Relaxed structures from a DFT study of one Bi atom on free-standing monolayer 1T-PtS2 with one S vacancy in the upper face

They can include metastable forms and reference structures, such as a clean host or a free molecule. Learned potentials proposed many of the starting structures, and made any amorphous part.

A slab (BiPt16S31, net moment 1 μB), relaxed in r2SCAN+rVV10:
48
Lattice="14.0943 0 0 -7.0471 12.206 0 0 0 16" pbc="T T F"
S 3.58 2.087 6.448
S 10.488 2.081 6.412
S 7.029 8.062 6.446
S 7.035 2.044 6.457
S -1.75 5.073 6.495
S 1.753 5.073 6.516
S 5.261 5.099 6.492
S 8.793 5.09 6.455
S -3.517 8.131 6.473
S 0.013 8.131 6.488
S 3.531 8.153 6.517
S -5.286 11.188 6.541
S -1.753 11.187 6.475
S 1.78 11.186 6.498
S -0.017 1.978 6.61
S 5.329 11.232 6.615
Pt 5.291 1.024 7.715
Pt 8.788 1.028 7.72
Pt 7.036 4.074 7.711
Pt 10.551 4.082 7.717
Pt -1.756 7.115 7.73
Pt 8.806 7.11 7.713
Pt -3.502 10.159 7.734
Pt 0.008 10.17 7.732
Pt 1.795 0.993 7.781
Pt 12.277 1.052 7.85
Pt -0.009 4.06 7.776
Pt 3.522 4.065 7.754
Pt 1.763 7.12 7.751
Pt 5.287 7.123 7.754
Pt 3.528 10.184 7.778
Pt 7.087 10.152 7.786
S 10.498 0.019 9.022
S 1.764 3.043 9.027
S 5.294 3.047 8.981
S 8.79 3.063 8.955
S 12.279 3.108 9.02
S -3.528 6.114 8.976
S -0.003 6.109 8.994
S 3.521 6.104 9.012
S 7.056 6.097 8.979
S -5.244 9.122 8.994
S -1.746 9.146 8.978
S 1.755 9.154 8.995
S 5.295 9.154 9.028
S -3.479 12.186 8.994
S -0.012 12.205 8.978
Bi 14.048 0.023 9.588

A slab (BiPt16S31, net moment 1 μB), relaxed in r2SCAN+rVV10:
48
Lattice="14.0943 0 0 -7.0471 12.206 0 0 0 16" pbc="T T F"
Bi 11.904 1.266 5.968
S 9.918 2.41 6.98
S 0.152 1.999 7.404
S -1.761 5.088 7.378
S 0.01 8.131 7.446
S 5.392 11.074 7.404
S 1.76 11.187 7.378
S 3.592 2.049 7.502
S 6.919 2.059 7.461
S 1.784 5.077 7.466
S 5.256 5.103 7.501
S 8.723 5.184 7.461
S -3.526 8.132 7.499
S 3.543 8.123 7.466
S 7.069 8.071 7.502
S -5.235 11.16 7.522
S -1.758 11.193 7.499
Pt 12.516 0.911 8.623
Pt 8.772 1.05 8.582
Pt -0.006 4.045 8.642
Pt 10.524 4.084 8.582
Pt 3.541 10.189 8.642
Pt 1.782 0.94 8.716
Pt 7.008 4.091 8.726
Pt -1.743 7.102 8.694
Pt 1.774 7.113 8.705
Pt 0.025 10.164 8.694
Pt 7.124 10.192 8.716
Pt 5.275 1.006 8.781
Pt 3.501 4.049 8.758
Pt 5.291 7.15 8.758
Pt 8.814 7.134 8.781
Pt -3.487 10.15 8.76
S 10.65 0.083 9.757
S 12.3 2.941 9.757
S 8.806 3.053 9.877
S -3.476 6.041 9.949
S 0.004 6.051 9.917
S 1.808 9.177 9.917
S 0.077 12.196 9.949
S 1.708 2.999 9.958
S 5.275 3.055 10.013
S 3.512 6.109 9.984
S 7.039 6.11 10.013
S -1.706 9.122 9.978
S -5.256 9.183 10.032
S 5.304 9.227 9.958
S -3.534 12.166 10.032

A slab (BiPt16S31, net moment 1 μB), relaxed in r2SCAN+rVV10:
48
Lattice="14.0943 0 0 -7.0471 12.206 0 0 0 16" pbc="T T F"
Bi 0.649 0.329 5.696
S -0.036 1.95 7.668
S -5.385 11.201 7.686
S 5.265 11.175 7.687
S 7.036 2.035 7.797
S 10.53 2.038 7.767
S 3.546 2.052 7.771
S -1.771 5.081 7.766
S 1.749 5.09 7.781
S 5.277 5.081 7.798
S 8.79 5.078 7.79
S -3.538 8.134 7.761
S -0.007 8.137 7.765
S 3.507 8.13 7.781
S 7.026 8.101 7.77
S -1.769 11.185 7.773
S 1.746 11.183 7.779
Pt 1.703 0.989 8.937
Pt 12.342 0.964 8.912
Pt 7.002 10.204 8.922
Pt 5.259 1.011 9.032
Pt 8.812 1.009 9.034
Pt 10.572 4.046 9.022
Pt -0.007 4.08 9.009
Pt 3.501 4.054 9.034
Pt -1.778 7.115 8.998
Pt 1.747 7.122 9.024
Pt 5.275 7.13 9.037
Pt 8.788 7.134 9.023
Pt -3.522 10.166 9
Pt -0.01 10.166 9.02
Pt 3.502 10.162 9.021
Pt 7.036 4.065 9.05
S 3.434 0.001 10.227
S 1.714 2.979 10.226
S 12.362 2.975 10.218
S 10.558 6.097 10.25
S 5.303 9.209 10.241
S 8.759 9.218 10.222
S 3.582 12.202 10.237
S 5.266 3.043 10.293
S 8.808 3.043 10.289
S 3.509 6.1 10.273
S 7.037 6.108 10.291
S -0.028 6.19 10.304
S -1.719 9.105 10.292
S 1.709 9.131 10.3
S -0.012 12.202 10.27

A slab (BiPt16S31, net moment 1 μB), relaxed in r2SCAN+rVV10:
48
Lattice="14.0943 0 0 -7.0471 12.206 0 0 0 16" pbc="T T F"
S 0.292 2.3 6.249
S 5.201 10.802 6.248
S -5.262 11.176 6.409
S 3.639 2.091 6.472
S 1.786 5.081 6.54
S 5.322 5.065 6.535
S 7.057 8.01 6.472
S -3.497 8.11 6.538
S 3.54 8.119 6.54
S -1.724 11.18 6.538
S 7.102 2.025 6.583
S 10.505 2.072 6.581
S 8.845 5.044 6.583
S -1.75 5.087 6.622
S 0.011 8.131 6.582
S 1.767 11.179 6.622
Bi 12.744 0.779 7.501
Pt 1.811 1.015 7.604
Pt 7.074 10.131 7.604
Pt -3.521 10.171 7.734
Pt 5.297 1.014 7.783
Pt 0.047 4.103 7.829
Pt 3.55 4.051 7.785
Pt 7.076 4.052 7.826
Pt -1.753 7.126 7.837
Pt 1.782 7.109 7.808
Pt 5.315 7.107 7.785
Pt 8.818 7.112 7.783
Pt 3.517 10.114 7.828
Pt 0 10.162 7.837
Pt 8.811 0.981 7.9
Pt 10.604 4.085 7.9
S -5.327 9.229 8.95
S 3.439 0 8.95
S 1.79 2.975 8.999
S 5.296 3.037 9.049
S 3.55 6.089 9.043
S 7.065 6.102 9.049
S 5.365 9.169 8.999
S 8.821 3.045 9.123
S -3.536 6.145 9.085
S 0.026 6.106 9.089
S 1.773 9.132 9.088
S -1.792 9.173 9.057
S -0.043 12.197 9.084
S -1.709 3.503 9.431
S 3.16 11.935 9.43
Pt 11.695 1.386 9.752
